Relaxed surfaces of TiRaN2 (I-42d)

Miller indices refer to the conventional cell with roughly a = 5.8 Å, c = 8.3 Å. A slab's termination, or an adsorbate's site, needn't be the most stable one. Unless it was free, the lattice is the bulk crystal's, which may come from another functional.

A (101) slab (24 N, 12 Ra and 12 Ti atoms), relaxed in r2SCAN+rVV10 with the first 18 atoms held:
48
Lattice="5.8477 0 0 0.0444 10.1539 0 0 0 30.2615" pbc="T T F"
N 5.469 2.818 12.741
N 2.568 7.895 12.741
Ra 2.879 1.722 13.338
Ra 5.825 6.799 13.338
Ti 5.803 3.419 14.533
Ti 2.902 8.496 14.533
N 1.763 4.067 14.571
N 4.709 9.144 14.571
N 4.686 4.862 15.131
N 1.785 9.939 15.131
Ti 5.781 0.039 15.728
N 5.447 1.929 15.691
Ti 2.879 5.116 15.728
N 2.545 7.006 15.691
Ra 2.857 1.735 16.923
Ra 5.803 6.812 16.923
N 2.523 4.527 17.521
N 5.469 9.604 17.521
N 2.531 1.646 8.104
Ra 0.41 0.162 8.243
Ra 2.885 4.261 8.524
Ti 3.022 1.386 9.834
Ti 5.857 6.49 9.846
N 1.84 6.678 10.039
N 4.975 1.625 10.056
N 5.258 4.759 10.166
N 2.346 9.848 10.415
N 4.829 7.75 10.72
N 2.004 2.82 10.775
Ti 0.072 3.037 10.884
Ti 2.898 8.115 10.889
Ra 0.072 10.03 12.044
Ra 3.058 4.982 12.125
Ra 2.835 8.525 18.112
Ra 5.671 3.534 18.236
Ti 2.575 5.098 19.328
Ti 5.671 10.15 19.341
N 1.376 6.639 19.486
N 4.386 5.761 19.586
N 1.596 0.457 19.667
N 4.553 1.553 19.678
N 1.912 3.593 20.277
Ti 2.774 1.831 20.443
Ti 5.629 6.842 20.372
N 5.105 8.645 20.511
Ra 2.591 8.986 21.761
Ra 5.844 2.301 22.031
N 2.794 1.345 22.198

A (101) slab (24 N, 12 Ra and 12 Ti atoms), relaxed in r2SCAN+rVV10 with the first 18 atoms held:
48
Lattice="5.8698 0 0 0 10.1156 0 0 0 30.2615" pbc="T T F"
N 0.688 3.316 12.741
N 3.622 8.374 12.741
Ra 2.935 1.626 13.338
Ra 0 6.684 13.338
Ti 0 3.303 14.533
Ti 2.935 8.361 14.533
N 4.402 4.541 14.571
N 1.467 9.599 14.571
N 5.182 1.613 15.131
N 2.247 6.671 15.131
N 1.467 3.743 15.691
Ti 2.935 4.981 15.728
N 4.402 8.801 15.691
Ti 0 10.039 15.728
Ra 2.935 1.6 16.923
Ra 0 6.658 16.923
N 3.622 4.968 17.521
N 0.688 10.026 17.521
N 0.589 6.776 8.068
Ra 0.35 9.343 8.227
Ra 2.998 5.605 8.485
Ti 0.125 6.676 9.844
Ti 2.982 1.728 9.876
N 1.827 3.167 9.942
N 4.716 8.162 9.99
N 2.252 0.066 10.352
N 5.217 5.073 10.593
N 1.799 7.059 10.738
N 4.572 2.042 10.75
Ti 0.118 3.397 10.913
Ti 3.081 8.447 10.923
Ra 0.02 10.078 12.039
Ra 2.958 4.997 12.128
Ra 2.958 8.345 18.134
Ra 0.02 3.265 18.222
Ti 3.081 4.895 19.339
Ti 0.118 9.945 19.349
N 4.572 1.185 19.511
N 1.799 6.283 19.524
N 5.217 8.269 19.668
N 2.252 3.16 19.91
N 1.827 0.059 20.32
N 4.716 5.18 20.271
Ti 2.982 1.498 20.386
Ti 0.125 6.666 20.417
Ra 2.998 7.738 21.776
Ra 0.35 3.999 22.035
N 0.589 6.566 22.193

A (100) slab (16 N, 8 Ra and 8 Ti atoms), relaxed in r2SCAN+rVV10 with the first 14 atoms held:
32
Lattice="5.8698 0 0 0 8.2384 0 0 0 27.6596" pbc="T T F"
N 4.402 1.03 11.675
Ti 0 0 12.362
Ti 2.935 2.06 12.362
Ra 0 4.119 12.362
Ra 2.935 6.179 12.362
N 1.467 1.03 13.05
N 3.622 3.089 13.83
N 5.182 7.209 13.83
N 1.467 5.149 14.61
Ra 2.935 0 15.297
Ra 0 2.06 15.297
Ti 2.935 4.119 15.297
Ti 0 6.179 15.297
N 4.402 5.149 15.985
Ra 2.85 7.186 8.01
N 5.56 7.576 8.251
N 1.419 5.008 8.706
Ti 5.851 6.207 9.415
Ra 0.036 1.568 9.532
Ti 2.775 4.108 9.481
N 4.145 5.305 9.788
N 2.208 3.209 10.996
N 0.651 7.072 10.997
N 2.284 2.953 16.662
N 0.727 7.328 16.663
N 4.659 1.185 17.871
Ra 2.899 5.687 18.128
Ti 2.954 2.088 18.245
Ti 0.16 8.227 18.178
N 1.516 0.889 18.953
N 3.245 3.457 19.409
Ra 0.085 3.066 19.65

A (301) slab (48 N, 24 Ra and 24 Ti atoms), relaxed in r2SCAN+rVV10 with the first 34 atoms held:
96
Lattice="11.7396 0 0 -2.9349 12.7014 0 0 0 27.3419" pbc="T T F"
N 2.247 11.36 11.767
N 8.117 11.36 11.767
Ra 2.935 6.012 12.005
Ra 8.805 6.012 12.005
N -1.467 9.176 12.05
N 4.402 9.176 12.05
Ti 0 8.015 12.481
Ti 5.87 8.015 12.481
N 3.622 2.667 12.719
N 9.492 2.667 12.719
Ti 2.935 10.019 12.957
Ti 8.805 10.019 12.957
N 1.467 8.859 13.388
N 7.337 8.859 13.388
Ra 0 12.023 13.433
Ra 5.87 12.023 13.433
N -0.688 6.674 13.671
N 5.182 6.674 13.671
Ra 0 1.326 13.909
Ra 5.87 1.326 13.909
N 1.467 4.49 13.954
N 7.337 4.49 13.954
Ti 2.935 3.33 14.385
Ti 8.805 3.33 14.385
N -2.247 10.682 14.623
N 3.622 10.682 14.623
Ti 0 5.333 14.861
Ti 5.87 5.333 14.861
N 4.402 4.173 15.292
N 10.272 4.173 15.292
Ra 2.935 7.337 15.337
Ra 8.805 7.337 15.337
N 2.247 1.989 15.575
N 8.117 1.989 15.575
Ra 0.437 1.891 8.243
Ra 6.342 2.243 8.359
N 7.895 6.391 8.482
Ti 9.092 4.978 8.699
Ti 3.242 4.734 8.766
N 0.289 8.656 8.839
N 2.483 6.351 8.94
N -2.42 11.93 8.947
N 5.131 4.767 8.951
N -0.974 5.546 9.042
N 3.48 11.866 9.018
Ti 6.171 6.356 9.147
Ti 0.549 6.894 9.267
Ra 0.318 11.494 9.331
Ra 9.42 8.927 9.395
Ra 3.022 9.147 9.58
Ra 6.185 11.52 9.59
N 2.366 3.409 9.774
N 8.436 3.622 9.868
N 10.652 1.356 10.241
N 4.787 1.412 10.26
Ti -2.729 12.603 10.643
Ti 3.11 12.649 10.627
N 6.264 6.917 10.868
Ti 3.147 2.025 10.993
Ti 9.057 2.086 10.992
N 0.614 6.858 11.123
N 7.761 0.698 11.207
N 1.899 0.614 11.254
Ra 0.063 4.095 11.378
Ra 5.934 3.961 11.604
Ra 0.084 9.329 15.807
Ra 5.92 9.224 15.972
N 4.842 0.019 16.103
N 10.718 0.062 16.14
N 6.479 6.429 16.322
Ti 3.192 11.322 16.333
Ti 9.037 11.31 16.335
N 0.569 6.316 16.503
Ti 3.113 0.686 16.696
Ti 8.958 0.733 16.717
N -1.034 11.87 17.035
N 4.834 11.907 17.129
N 2.475 9.845 17.421
N 8.32 9.888 17.503
Ra 0.185 2.039 17.62
Ra 8.516 4.409 17.737
Ra 3.286 4.244 17.797
N 3.875 7.138 17.978
N 9.775 7.078 18.047
Ra 6.089 1.806 18.096
Ti 5.767 6.439 18.097
Ti -0.124 6.755 18.136
N 3.396 1.344 18.383
N 9.307 1.491 18.357
N 5.845 4.658 18.55
Ti 2.686 8.405 18.567
Ti 8.509 8.386 18.636
N 6.898 7.785 19.026
N 0.913 7.996 19.043
Ra 0.392 11.277 19.077
Ra 6.461 11.455 19.09

A (110) slab (12 N, 6 Ra and 6 Ti atoms), relaxed in r2SCAN+rVV10 with the first 8 atoms held:
24
Lattice="5.8477 0 0 0.0444 5.8475 0 0 0 27.3994" pbc="T T F"
N 4.085 5.505 12.111
Ti 0 0 12.662
Ra 2.946 2.924 12.662
N 0.356 1.804 13.213
N 0.378 4.728 14.186
Ra 2.924 0 14.737
Ti 0.022 2.924 14.737
N 4.063 2.581 15.289
N 1.092 3.052 8.165
Ra 0.346 5.699 8.314
Ti 2.821 3.037 8.629
N 3.508 4.738 9.074
N 3.128 1.851 10.068
Ra 5.779 2.91 10.61
Ti 2.991 5.847 10.576
N 1.177 5.47 11.104
N 1.155 2.546 16.295
Ti 2.969 2.923 16.824
Ra 5.801 5.834 16.789
N 3.15 4.775 17.332
N 3.486 1.814 18.326
Ti 2.799 0.113 18.77
Ra 0.324 2.775 19.086
N 1.069 0.129 19.234

A (301) slab (48 N, 24 Ra and 24 Ti atoms), relaxed in r2SCAN+rVV10 with the first 34 atoms held:
96
Lattice="5.8698 0 0 0 25.4027 0 0 0 27.3419" pbc="T T F"
N 2.247 11.36 11.767
N 5.182 24.062 11.767
Ra 2.935 6.012 12.005
Ra 0 18.713 12.005
N 4.402 9.176 12.05
N 1.467 21.878 12.05
Ti 0 8.015 12.481
Ti 2.935 20.717 12.481
N 3.622 2.667 12.719
N 0.688 15.368 12.719
Ti 2.935 10.019 12.957
Ti 0 22.721 12.957
N 1.467 8.859 13.388
Ra 0 12.023 13.433
N 4.402 21.56 13.388
Ra 2.935 24.725 13.433
N 5.182 6.674 13.671
N 2.247 19.376 13.671
Ra 0 1.326 13.909
Ra 2.935 14.027 13.909
N 1.467 4.49 13.954
N 4.402 17.192 13.954
Ti 2.935 3.33 14.385
Ti 0 16.031 14.385
N 3.622 10.682 14.623
N 0.688 23.384 14.623
Ti 0 5.333 14.861
Ti 2.935 18.035 14.861
N 4.402 4.173 15.292
Ra 2.935 7.337 15.337
N 1.467 16.874 15.292
Ra 0 20.039 15.337
N 2.247 1.989 15.575
N 5.182 14.69 15.575
Ra 3.469 14.494 8.189
Ra 0.336 2.512 8.343
N 3.857 17.992 8.349
Ti 3.301 4.871 8.747
N 0.096 8.468 8.721
Ti 5.605 17.552 8.738
N 5.137 5.045 8.92
N 2.387 6.396 8.981
N 3.45 11.947 8.968
N 0.51 24.363 9.062
Ti 0.474 6.748 9.24
Ti 2.801 19.265 9.189
Ra 3.363 8.957 9.325
N 0.964 18.883 9.31
Ra 3.207 24.377 9.375
Ra 0.353 11.155 9.551
N 2.491 3.488 9.809
Ra 0.048 21.771 9.773
N 5.457 16.162 9.893
N 4.743 1.342 10.177
N 1.992 14.179 10.3
Ti 0.176 25.314 10.587
Ti 3.163 12.614 10.656
N 3.517 19.833 10.784
Ti 3.164 2.055 10.97
Ti 0.297 14.683 11.02
N 0.487 6.796 11.113
N 1.894 0.634 11.167
N 4.885 13.297 11.266
Ra 0.077 4.093 11.535
Ra 3.039 16.641 11.451
Ra 3.012 21.957 15.807
Ra 0.104 9.409 15.891
N 1.95 12.753 16.076
N 4.829 0.013 16.175
N 3.422 19.255 16.229
Ti 3.232 11.367 16.322
Ti 0.23 23.996 16.371
N 0.582 6.218 16.558
Ti 0.228 13.437 16.686
Ti 3.111 0.736 16.755
N 4.927 11.871 17.042
N 1.808 24.708 17.165
N 2.522 9.888 17.449
N 5.426 22.562 17.533
Ra 2.983 4.279 17.569
Ra 3.288 14.895 17.791
Ra 0.272 1.673 17.967
N 3.899 7.167 18.032
Ra 0.428 17.093 18.017
Ti 3.409 19.302 18.102
Ti 5.736 6.785 18.153
N 3.445 1.687 18.28
N 0.515 14.103 18.374
N 5.322 19.654 18.361
N 2.202 21.006 18.422
Ti 2.67 8.499 18.604
N 3.031 17.583 18.621
Ti 0.366 21.179 18.595
N 0.923 8.058 18.993
Ra 3.271 23.538 18.999
Ra 0.534 11.556 19.153

A (101) slab (40 N, 20 Ra and 20 Ti atoms), relaxed in r2SCAN+rVV10 with the first 30 atoms held:
80
Lattice="5.8698 0 0 0 10.1156 0 0 0 39.8226" pbc="T T F"
N 1.467 3.743 15.691
Ti 2.935 4.981 15.728
N 4.402 8.801 15.691
Ti 0 10.039 15.728
Ra 2.935 1.6 16.923
Ra 0 6.658 16.923
N 3.622 4.968 17.521
N 0.688 10.026 17.521
Ra 0 3.278 18.119
Ra 2.935 8.336 18.119
Ti 2.935 4.955 19.314
Ti 0 10.013 19.314
N 4.402 1.135 19.351
N 1.467 6.193 19.351
N 2.247 3.265 19.911
N 5.182 8.323 19.911
N 1.467 0.337 20.471
Ti 2.935 1.575 20.509
N 4.402 5.395 20.471
Ti 0 6.633 20.509
Ra 0 3.252 21.704
Ra 2.935 8.31 21.704
N 3.622 1.562 22.302
N 0.688 6.62 22.302
Ra 2.935 4.93 22.899
Ra 0 9.987 22.899
Ti 2.935 1.549 24.094
N 1.467 2.787 24.132
Ti 0 6.607 24.094
N 4.402 7.845 24.132
N 0.634 6.698 8.178
Ra 0.227 9.282 8.254
Ra 3.079 5.577 8.569
Ti 2.988 1.669 9.784
N 1.872 3.133 9.987
Ti 0.186 6.594 9.952
N 4.75 8.037 10.113
N 2.253 10.083 10.112
N 4.647 1.898 10.533
N 5.253 5 10.736
Ti 0.126 3.277 10.902
N 1.833 7.011 10.895
Ti 3.09 8.45 10.928
Ra 0.15 10.068 12.012
Ra 2.888 4.875 12.181
N 0.592 2.955 12.729
N 3.58 8.721 12.742
Ra 3.066 1.525 13.338
Ra 5.774 6.709 13.32
Ti 2.926 8.407 14.53
Ti 0.001 3.242 14.554
N 4.44 4.53 14.598
N 1.506 9.67 14.619
N 2.259 6.662 15.035
N 5.145 1.634 15.268
N 5.145 4.896 24.555
N 2.259 9.983 24.788
N 4.44 2 25.225
N 1.506 6.976 25.203
Ti 0.001 3.288 25.268
Ti 2.926 8.238 25.293
Ra 3.066 5.005 26.484
Ra 5.774 9.937 26.503
N 0.592 3.575 27.094
N 3.58 7.925 27.08
Ra 2.888 1.655 27.642
Ra 0.15 6.578 27.811
Ti 0.126 3.253 28.921
Ti 3.09 8.196 28.895
N 1.833 9.635 28.927
N 5.253 1.53 29.086
N 4.647 4.632 29.29
N 2.253 6.563 29.71
N 4.75 8.609 29.71
N 1.872 3.397 29.836
Ti 0.186 10.052 29.87
Ti 2.988 4.861 30.039
Ra 3.079 0.953 31.254
Ra 0.227 7.363 31.568
N 0.634 9.947 31.644
